Relaxed crystal structures

BaMg3O4 (Pm-3m), relaxed in r2SCAN:
{"group": "Pm-3m", "cell": {"a": 4.772}, "sites": [["Ba", "1a", 0, 0, 0], ["Mg", "3c", 0, 0.5, 0.5], ["O", "1b", 0.5, 0.5, 0.5], ["O", "3d", 0.5, 0, 0]]}
